Relaxed point defects in MgTiO3 (R3c)

Each is one defect in a periodic cell, named by the atoms that it adds and removes. Nearby atoms may have rearranged, and its site needn't be the most stable one. Unless it was free, the lattice is the bulk crystal's, which may come from another functional.

Sb in place of one Ti atom (Mg16O48SbTi15, charge +1), loosely relaxed in r2SCAN:
80
Lattice="-5.0689 -8.7795 0 -10.1377 0 0 -5.0689 -2.9265 -9.1598" pbc="T T T"
Ti -12.68 -7.308 -9.114
Ti -7.609 -7.323 -9.114
Ti -10.131 -2.924 -9.114
O -15.866 -10.18 -8.295
O -10.842 -10.16 -8.326
O -8.601 -8.663 -8.298
O -13.666 -8.65 -8.295
O -16.093 -7.509 -8.292
O -11.024 -7.497 -8.289
O -13.343 -5.779 -8.299
O -8.274 -5.795 -8.293
O -11.121 -4.265 -8.293
O -6.058 -4.309 -8.324
O -13.515 -3.09 -8.326
O -8.474 -3.116 -8.296
Mg -17.729 -10.236 -7.468
Mg -12.684 -10.234 -7.469
Mg -15.209 -5.867 -7.468
Mg -10.139 -5.852 -7.474
Ti -15.208 -8.778 -6.836
Ti -10.136 -8.777 -6.828
Ti -12.674 -4.391 -6.83
Ti -7.605 -4.385 -6.829
O -14.214 -10.115 -6.006
O -9.154 -10.123 -6.012
O -16.862 -8.97 -6.007
O -11.789 -8.966 -6.007
O -14.546 -7.251 -6.007
O -9.474 -7.251 -5.993
O -11.683 -5.726 -5.993
O -6.617 -5.725 -6.006
O -14.33 -4.57 -6.013
O -9.258 -4.577 -5.996
O -12.009 -2.867 -6.008
O -6.933 -2.863 -6.011
Mg -12.679 -7.318 -5.197
Mg -7.598 -7.319 -5.197
Mg -10.139 -2.918 -5.198
Mg -5.07 -2.926 -5.182
Ti -10.14 -5.852 -4.556
Ti -5.073 -5.845 -4.55
Ti -7.599 -1.463 -4.549
Ti -2.541 -1.467 -4.55
O -13.328 -8.709 -3.724
O -8.261 -8.718 -3.71
O -11.131 -7.19 -3.703
O -6.069 -7.187 -3.726
O -13.561 -6.048 -3.707
O -8.485 -6.043 -3.701
O -10.801 -4.324 -3.702
O -5.737 -4.325 -3.716
O -8.597 -2.792 -3.71
O -3.526 -2.804 -3.717
O -11.019 -1.661 -3.725
O -5.949 -1.65 -3.714
Mg -15.208 -8.78 -3.011
Mg -10.127 -8.789 -2.896
Mg -12.688 -4.394 -2.897
Mg -7.602 -4.373 -2.897
Ti -12.631 -7.313 -2.28
Ti -7.628 -7.278 -2.281
Ti -10.16 -2.965 -2.281
Ti -5.069 -2.925 -2.265
O -6.598 -8.692 -1.421
O -11.685 -8.646 -1.43
O -14.37 -7.496 -1.419
O -9.251 -7.499 -1.428
O -12.009 -5.798 -1.428
O -6.945 -5.794 -1.43
O -9.158 -4.259 -1.426
O -4.07 -4.255 -1.426
O -11.787 -3.115 -1.431
O -6.721 -3.128 -1.428
O -9.448 -1.363 -1.423
O -4.419 -1.396 -1.427
Mg -10.139 -5.852 -0.594
Mg -5.082 -5.797 -0.603
Mg -7.552 -1.481 -0.606
Mg -2.578 -1.498 -0.604
Sb -15.208 -8.78 -0.086

Sb in place of one Ti atom (Mg16O48SbTi15, atomic moments summing to 0.9 μB), loosely relaxed in r2SCAN:
80
Lattice="-5.0689 -8.7795 0 -10.1377 0 0 -5.0689 -2.9265 -9.1598" pbc="T T T"
Ti -12.674 -7.316 -9.126
Ti -7.605 -7.316 -9.126
Ti -10.139 -2.924 -9.127
O -15.867 -10.177 -8.291
O -10.849 -10.125 -8.301
O -13.668 -8.651 -8.292
O -8.597 -8.664 -8.306
O -16.09 -7.509 -8.29
O -11.023 -7.48 -8.293
O -13.346 -5.781 -8.305
O -8.284 -5.801 -8.294
O -11.109 -4.273 -8.294
O -6.081 -4.333 -8.301
O -13.485 -3.1 -8.3
O -8.472 -3.112 -8.304
Mg -17.725 -10.226 -7.461
Mg -12.695 -10.233 -7.462
Mg -15.202 -5.875 -7.462
Mg -10.138 -5.852 -7.463
Ti -15.208 -8.778 -6.837
Ti -10.138 -8.783 -6.833
Ti -12.677 -4.388 -6.833
Ti -7.604 -4.384 -6.832
O -14.221 -10.12 -6.004
O -9.149 -10.134 -6.015
O -16.862 -8.963 -6.006
O -11.796 -8.962 -5.999
O -14.54 -7.253 -6.005
O -9.474 -7.246 -6
O -11.684 -5.729 -5.997
O -6.619 -5.73 -6.002
O -14.338 -4.567 -6.017
O -9.26 -4.572 -6.002
O -12.004 -2.863 -6.004
O -6.925 -2.86 -6.018
Mg -12.675 -7.312 -5.188
Mg -7.609 -7.318 -5.189
Mg -10.138 -2.927 -5.188
Mg -5.069 -2.926 -5.18
Ti -10.139 -5.858 -4.567
Ti -5.076 -5.848 -4.551
Ti -7.598 -1.458 -4.553
Ti -2.541 -1.469 -4.549
O -13.338 -8.713 -3.722
O -8.274 -8.724 -3.724
O -11.131 -7.196 -3.714
O -6.062 -7.192 -3.725
O -13.563 -6.036 -3.717
O -8.482 -6.041 -3.709
O -10.809 -4.322 -3.714
O -5.74 -4.323 -3.72
O -8.585 -2.797 -3.719
O -3.527 -2.809 -3.719
O -11.017 -1.651 -3.723
O -5.946 -1.648 -3.717
Mg -15.209 -8.778 -2.978
Mg -10.136 -8.782 -2.894
Mg -12.678 -4.392 -2.894
Mg -7.602 -4.384 -2.892
Ti -12.632 -7.308 -2.281
Ti -7.634 -7.28 -2.284
Ti -10.154 -2.97 -2.289
Ti -5.07 -2.924 -2.268
O -11.677 -8.663 -1.419
O -6.61 -8.691 -1.435
O -14.358 -7.483 -1.432
O -9.263 -7.499 -1.424
O -12.002 -5.789 -1.427
O -6.932 -5.776 -1.42
O -9.153 -4.268 -1.426
O -4.076 -4.258 -1.431
O -11.801 -3.115 -1.423
O -6.722 -3.117 -1.434
O -9.446 -1.383 -1.43
O -4.409 -1.4 -1.434
Mg -10.139 -5.852 -0.599
Mg -5.079 -5.798 -0.604
Mg -7.555 -1.481 -0.604
Mg -2.575 -1.498 -0.606
Sb -15.206 -8.779 -0.063

Sb in place of one Ti atom (Mg38O114SbTi37, charge -1), loosely relaxed in r2SCAN:
190
Lattice="-7.6033 -10.2428 -4.5799 5.0689 -11.7061 4.5799 -12.6722 1.4633 4.5799" pbc="T T T"
Sb -7.602 -10.244 -4.496
Mg -7.599 -13.221 -2.863
Mg -10.183 -8.757 -2.863
Mg -5.026 -8.752 -2.863
Ti -10.111 -11.728 -2.252
Ti -5.062 -11.673 -2.251
Ti -7.636 -7.328 -2.252
O -4.192 -16.271 -1.441
O -6.933 -14.58 -1.424
O -9.157 -13.069 -1.375
O -4.054 -13.052 -1.433
O -11.809 -11.912 -1.433
O -6.731 -11.886 -1.438
O -14.527 -10.183 -1.442
O -9.461 -10.177 -1.439
O -4.378 -10.177 -1.375
O -11.693 -8.654 -1.424
O -6.616 -8.666 -1.439
O -9.273 -7.484 -1.375
O -4.182 -7.495 -1.424
O -6.945 -5.765 -1.433
O -4.088 -4.276 -1.442
Mg -10.143 -14.645 -0.593
Mg -5.062 -14.621 -0.612
Mg -12.664 -10.254 -0.612
Mg -7.603 -10.243 -0.595
Mg -2.52 -10.242 -0.593
Mg -5.082 -5.854 -0.612
Mg -10.145 -5.842 -0.593
Ti -5.062 -17.548 0.035
Ti -12.663 -13.162 0.02
Ti -7.611 -13.17 0.039
Ti -2.545 -13.166 0.02
Ti -15.199 -8.79 0.035
Ti -10.134 -8.772 0.039
Ti -5.064 -8.786 0.039
Ti -7.6 -4.402 0.02
Ti -2.546 -4.39 0.035
O -3.307 -20.205 0.922
O -6.069 -18.88 0.869
O -8.485 -17.739 0.861
O -3.416 -17.664 0.858
O -10.803 -16.035 0.859
O -5.746 -16.019 0.851
O -0.662 -16.031 0.855
O -13.661 -14.506 0.851
O -8.586 -14.516 0.872
O -3.524 -14.504 0.861
O -16.085 -13.359 0.856
O -11.016 -13.361 0.863
O -0.882 -13.359 0.852
O -5.947 -13.345 0.856
O -13.332 -11.645 0.861
O -8.269 -11.641 0.866
O -3.196 -11.64 0.863
O -16.123 -10.158 0.857
O -11.117 -10.127 0.855
O -6.058 -10.122 0.866
O -0.986 -10.119 0.858
O -18.378 -8.983 0.921
O -13.533 -8.964 0.851
O -8.48 -8.967 0.866
O -3.411 -8.959 0.873
O -15.849 -7.254 0.869
O -10.811 -7.255 0.873
O -5.745 -7.258 0.856
O -0.67 -7.26 0.861
O -13.653 -5.731 0.86
O -8.597 -5.729 0.863
O -3.529 -5.747 0.851
O -11.019 -4.576 0.859
O -5.952 -4.581 0.862
O -0.89 -4.596 0.87
O -8.265 -2.865 0.851
O -3.269 -2.907 0.858
O -1.123 -1.542 0.92
O -6.06 -1.339 0.855
O -3.415 -0.178 0.856
Mg -12.67 -16.084 1.679
Mg -7.601 -16.096 1.684
Mg -2.527 -16.076 1.691
Mg -15.192 -11.722 1.691
Mg -10.138 -11.71 1.682
Mg -5.064 -11.705 1.682
Mg -0.011 -11.712 1.679
Mg -12.673 -7.318 1.684
Mg -7.606 -7.314 1.683
Mg -2.535 -7.315 1.684
Mg -10.127 -2.934 1.679
Mg -5.089 -2.931 1.691
Ti -7.608 -19.015 2.321
Ti -15.205 -14.627 2.314
Ti -10.135 -14.633 2.325
Ti -5.071 -14.63 2.315
Ti -0.005 -14.635 2.313
Ti -12.668 -10.242 2.315
Ti -7.602 -10.243 2.326
Ti -2.534 -10.241 2.324
Ti -15.197 -5.852 2.321
Ti -10.138 -5.854 2.325
Ti -5.069 -5.857 2.315
Ti -0.003 -5.862 2.321
Ti -7.598 -1.468 2.313
O -9.256 -19.203 3.147
O -11.986 -17.48 3.142
O -14.209 -15.959 3.144
O -11.788 -14.811 3.149
O -6.728 -14.817 3.143
O -1.658 -14.806 3.145
O -14.527 -13.11 3.145
O -9.469 -13.107 3.144
O -4.398 -13.102 3.139
O 0.651 -13.106 3.143
O -11.681 -11.589 3.139
O -6.615 -11.586 3.145
O -1.554 -11.584 3.15
O -9.26 -10.427 3.145
O -4.19 -10.428 3.144
O 0.856 -10.421 3.142
O -12.001 -8.714 3.142
O -6.933 -8.717 3.145
O -9.15 -7.195 3.144
O -4.079 -7.199 3.143
O 0.983 -7.195 3.147
O -6.729 -6.038 3.139
O -14.535 -4.331 3.147
O -9.466 -4.334 3.15
O -11.678 -2.829 3.142
O -6.623 -2.813 3.145
O -9.25 -1.664 3.143
O -11.668 -20.363 3.151
O -6.936 -17.492 3.152
O -9.15 -15.98 3.151
O -4.092 -15.965 3.154
O -14.313 -10.423 3.154
O -1.861 -8.715 3.15
O 3.194 -8.704 3.151
O -14.214 -7.196 3.152
O -11.797 -6.035 3.15
O -1.658 -6.041 3.152
O -4.403 -4.342 3.154
O -14.334 -1.662 3.15
Mg -10.135 -17.562 3.978
Mg -15.221 -17.503 3.974
Mg -12.669 -13.168 3.972
Mg -7.605 -13.17 3.964
Mg -2.536 -13.169 3.972
Mg 2.493 -13.211 3.974
Mg -10.137 -8.777 3.964
Mg -5.066 -8.781 3.964
Mg 0.002 -8.777 3.978
Mg -12.675 -4.39 3.979
Mg -7.602 -4.392 3.972
Mg -10.08 -0.016 3.974
Ti -12.67 -16.1 4.609
Ti -7.603 -16.097 4.605
Ti -10.142 -11.699 4.609
Ti -5.071 -11.714 4.61
Ti 0.003 -11.703 4.609
Ti -12.673 -7.316 4.605
Ti -7.595 -7.315 4.61
Ti -2.533 -7.316 4.605
Ti -10.142 -2.926 4.609
O -13.652 -17.439 5.436
O -11.013 -16.283 5.441
O -8.28 -14.575 5.426
O -6.049 -13.076 5.405
O -11.124 -13.045 5.437
O -8.482 -11.896 5.421
O -3.415 -11.892 5.437
O -10.834 -10.172 5.404
O -5.732 -10.179 5.421
O -0.667 -10.177 5.441
O -8.594 -8.655 5.421
O -3.513 -8.664 5.426
O -11.016 -7.491 5.426
O -5.926 -7.481 5.404
O -8.268 -5.792 5.438
O -11.128 -4.27 5.441
O -10.81 -1.407 5.436
Mg -7.603 -10.243 6.241
Mg -10.142 -14.631 6.265
Mg -2.533 -10.248 6.265
Mg -10.133 -5.85 6.266
Ti -7.601 -13.2 6.88
Ti -10.165 -8.766 6.88
Ti -5.043 -8.763 6.88
O -6.844 -11.702 7.63
O -9.245 -10.171 7.628
O -6.718 -8.856 7.628

Sb in place of one Ti atom (Mg16O48SbTi15, charge +1), loosely relaxed in HSE06:
80
Lattice="-5.0689 -8.7795 0 -10.1377 0 0 -5.0689 -2.9265 -9.1598" pbc="T T T"
Ti -12.678 -7.309 -9.108
Ti -7.609 -7.322 -9.108
Ti -10.132 -2.925 -9.108
O -15.854 -10.187 -8.296
O -10.838 -10.152 -8.321
O -13.667 -8.636 -8.297
O -8.6 -8.646 -8.296
O -16.104 -7.516 -8.294
O -11.037 -7.5 -8.287
O -13.329 -5.79 -8.296
O -8.264 -5.805 -8.291
O -11.118 -4.252 -8.29
O -6.068 -4.31 -8.322
O -13.511 -3.098 -8.321
O -8.49 -3.123 -8.294
Mg -17.729 -10.233 -7.474
Mg -12.687 -10.234 -7.475
Mg -15.207 -5.868 -7.475
Mg -10.138 -5.852 -7.477
Ti -15.208 -8.778 -6.83
Ti -10.135 -8.775 -6.821
Ti -12.673 -4.393 -6.822
Ti -7.608 -4.385 -6.822
O -14.216 -10.101 -6.002
O -9.152 -10.105 -6.008
O -16.849 -8.976 -6.004
O -11.778 -8.972 -6.007
O -14.556 -7.259 -6.003
O -9.485 -7.258 -5.989
O -11.682 -5.713 -5.988
O -6.618 -5.712 -6.006
O -14.316 -4.581 -6.009
O -9.248 -4.584 -5.991
O -12.02 -2.874 -6.008
O -6.948 -2.871 -6.008
Mg -12.679 -7.319 -5.203
Mg -7.597 -7.319 -5.203
Mg -10.139 -2.917 -5.204
Mg -5.069 -2.926 -5.196
Ti -10.139 -5.852 -4.548
Ti -5.073 -5.845 -4.544
Ti -7.598 -1.464 -4.544
Ti -2.543 -1.466 -4.543
O -13.319 -8.717 -3.723
O -8.249 -8.724 -3.709
O -11.13 -7.177 -3.702
O -6.068 -7.175 -3.725
O -13.572 -6.055 -3.707
O -8.496 -6.048 -3.7
O -10.79 -4.331 -3.701
O -5.724 -4.331 -3.717
O -8.598 -2.778 -3.709
O -3.527 -2.79 -3.718
O -11.031 -1.667 -3.723
O -5.96 -1.657 -3.715
Mg -15.208 -8.78 -3.022
Mg -10.127 -8.79 -2.906
Mg -12.691 -4.394 -2.907
Mg -7.6 -4.371 -2.907
Ti -12.627 -7.313 -2.278
Ti -7.63 -7.274 -2.278
Ti -10.162 -2.968 -2.278
Ti -5.07 -2.925 -2.259
O -6.599 -8.682 -1.423
O -11.685 -8.632 -1.433
O -14.359 -7.502 -1.421
O -9.237 -7.505 -1.431
O -12.021 -5.807 -1.431
O -6.956 -5.801 -1.434
O -9.159 -4.245 -1.43
O -4.07 -4.242 -1.427
O -11.775 -3.122 -1.435
O -6.71 -3.134 -1.428
O -9.457 -1.371 -1.425
O -4.43 -1.402 -1.428
Mg -10.139 -5.852 -0.602
Mg -5.081 -5.795 -0.608
Mg -7.549 -1.482 -0.61
Mg -2.579 -1.501 -0.609
Sb -15.208 -8.78 -0.086

Sb in place of one Ti atom (Mg16O48SbTi15, atomic moments summing to 0.9 μB), loosely relaxed in HSE06:
80
Lattice="-5.0689 -8.7795 0 -10.1377 0 0 -5.0689 -2.9265 -9.1598" pbc="T T T"
Ti -15.185 -11.678 -9.122
Ti -12.635 -7.364 -9.135
Ti -7.609 -7.321 -9.112
O -15.861 -10.184 -8.283
O -10.831 -10.155 -8.312
O -13.668 -8.641 -8.286
O -8.592 -8.648 -8.298
O -16.104 -7.516 -8.297
O -11.014 -7.492 -8.257
O -13.313 -5.786 -8.306
O -8.264 -5.804 -8.293
O -6.058 -4.316 -8.295
O -11.114 -4.241 -8.3
O -13.524 -3.096 -8.324
O -8.48 -3.121 -8.292
Mg -17.733 -10.243 -7.472
Mg -12.681 -10.236 -7.474
Mg -15.185 -5.877 -7.486
Mg -10.139 -5.838 -7.479
Ti -15.207 -8.781 -6.828
Ti -10.136 -8.77 -6.821
Ti -12.673 -4.416 -6.842
Ti -7.601 -4.389 -6.823
O -14.218 -10.106 -6.003
O -9.154 -10.116 -6.022
O -16.85 -8.971 -6.007
O -11.779 -8.971 -6.006
O -14.554 -7.264 -6.004
O -9.482 -7.257 -5.99
O -11.685 -5.717 -5.996
O -6.621 -5.72 -6.008
O -14.32 -4.587 -6.015
O -9.254 -4.577 -6.008
O -12.024 -2.882 -6.028
O -6.944 -2.873 -6.008
Mg -12.678 -7.319 -5.202
Mg -7.604 -7.322 -5.192
Mg -10.151 -2.919 -5.208
Mg -5.065 -2.931 -5.196
Ti -10.134 -5.84 -4.548
Ti -5.077 -5.843 -4.545
Ti -7.602 -1.468 -4.537
Ti -2.547 -1.472 -4.549
O -8.276 -8.754 -3.74
O -13.333 -8.722 -3.726
O -11.14 -7.176 -3.706
O -6.072 -7.169 -3.725
O -13.579 -6.052 -3.71
O -8.514 -5.996 -3.734
O -10.804 -4.321 -3.709
O -5.725 -4.328 -3.726
O -8.591 -2.785 -3.712
O -3.528 -2.802 -3.726
O -11.028 -1.663 -3.737
O -5.958 -1.65 -3.724
Mg -15.228 -8.78 -2.995
Mg -10.132 -8.782 -2.897
Mg -12.691 -4.395 -2.906
Mg -7.589 -4.377 -2.874
Ti -12.628 -7.318 -2.277
Ti -7.653 -7.28 -2.297
Ti -10.158 -2.966 -2.276
Ti -5.067 -2.916 -2.256
O -6.549 -8.74 -1.396
O -11.708 -8.643 -1.434
O -14.35 -7.5 -1.418
O -9.306 -7.526 -1.402
O -12.024 -5.809 -1.429
O -6.933 -5.671 -1.365
O -9.178 -4.243 -1.431
O -4.068 -4.241 -1.426
O -11.777 -3.126 -1.431
O -6.698 -3.084 -1.439
O -9.44 -1.389 -1.416
O -4.415 -1.404 -1.433
Mg -10.139 -5.855 -0.602
Mg -5.083 -5.8 -0.608
Mg -7.553 -1.489 -0.593
Mg -2.566 -1.495 -0.611
Sb -15.219 -8.784 -0.085

Sb in place of one Ti atom (Mg16O48SbTi15, charge -1), loosely relaxed in HSE06:
80
Lattice="-5.0689 -8.7795 0 -10.1377 0 0 -5.0689 -2.9265 -9.1598" pbc="T T T"
Ti -12.677 -7.298 -9.115
Ti -7.618 -7.315 -9.115
Ti -10.134 -2.923 -9.115
Sb -5.074 -2.922 -9.081
O -15.842 -10.178 -8.275
O -8.593 -8.656 -8.304
O -13.679 -8.617 -8.277
O -16.112 -7.523 -8.274
O -11.046 -7.425 -8.3
O -13.349 -5.781 -8.304
O -8.321 -5.838 -8.303
O -11.058 -4.274 -8.303
O -8.482 -3.1 -8.304
O -10.907 -9.954 -8.222
O -6.195 -4.455 -8.23
O -13.321 -3.126 -8.225
Mg -10.141 -5.844 -7.454
Mg -17.707 -10.209 -7.446
Mg -12.72 -10.213 -7.449
Mg -15.207 -5.892 -7.449
Ti -15.212 -8.771 -6.828
Ti -10.179 -8.791 -6.826
Ti -7.574 -4.399 -6.828
Ti -12.676 -4.342 -6.825
O -14.225 -10.101 -6
O -9.159 -10.117 -6.019
O -16.855 -8.958 -6
O -14.551 -7.254 -6.002
O -9.493 -7.238 -6.007
O -11.676 -5.709 -6.004
O -14.333 -4.557 -6.022
O -9.255 -4.58 -6.009
O -12 -2.854 -5.951
O -6.929 -2.858 -6.023
O -11.803 -8.948 -5.945
O -6.622 -5.728 -5.949
Mg -12.675 -7.285 -5.189
Mg -7.628 -7.316 -5.192
Mg -10.125 -2.933 -5.19
Mg -5.072 -2.917 -5.174
Ti -10.144 -5.848 -4.574
Ti -12.676 -10.226 -4.532
Ti -5.084 -5.848 -4.532
Ti -2.533 -1.461 -4.53
O -8.301 -8.714 -3.759
O -13.549 -6.007 -3.757
O -8.577 -2.813 -3.756
O -13.337 -8.714 -3.723
O -11.132 -7.169 -3.725
O -6.061 -7.179 -3.727
O -8.501 -6.043 -3.722
O -10.792 -4.325 -3.725
O -5.728 -4.323 -3.71
O -3.53 -2.785 -3.71
O -5.961 -1.651 -3.709
O -11.028 -1.643 -3.724
Mg -15.212 -8.771 -2.903
Mg -10.151 -8.769 -2.899
Mg -12.667 -4.378 -2.899
Mg -7.607 -4.391 -2.898
Ti -12.655 -7.284 -2.273
Ti -7.641 -7.299 -2.273
Ti -10.135 -2.951 -2.273
Ti -5.073 -2.918 -2.252
O -6.729 -8.691 -1.543
O -14.314 -7.373 -1.541
O -9.385 -1.466 -1.535
O -11.682 -8.631 -1.426
O -9.274 -7.49 -1.431
O -12 -5.775 -1.432
O -6.959 -5.785 -1.427
O -9.153 -4.269 -1.431
O -4.082 -4.241 -1.434
O -11.786 -3.119 -1.429
O -6.715 -3.117 -1.436
O -4.422 -1.399 -1.437
Mg -10.142 -5.845 -0.598
Mg -5.094 -5.799 -0.603
Mg -7.555 -1.462 -0.604
Mg -2.569 -1.497 -0.605
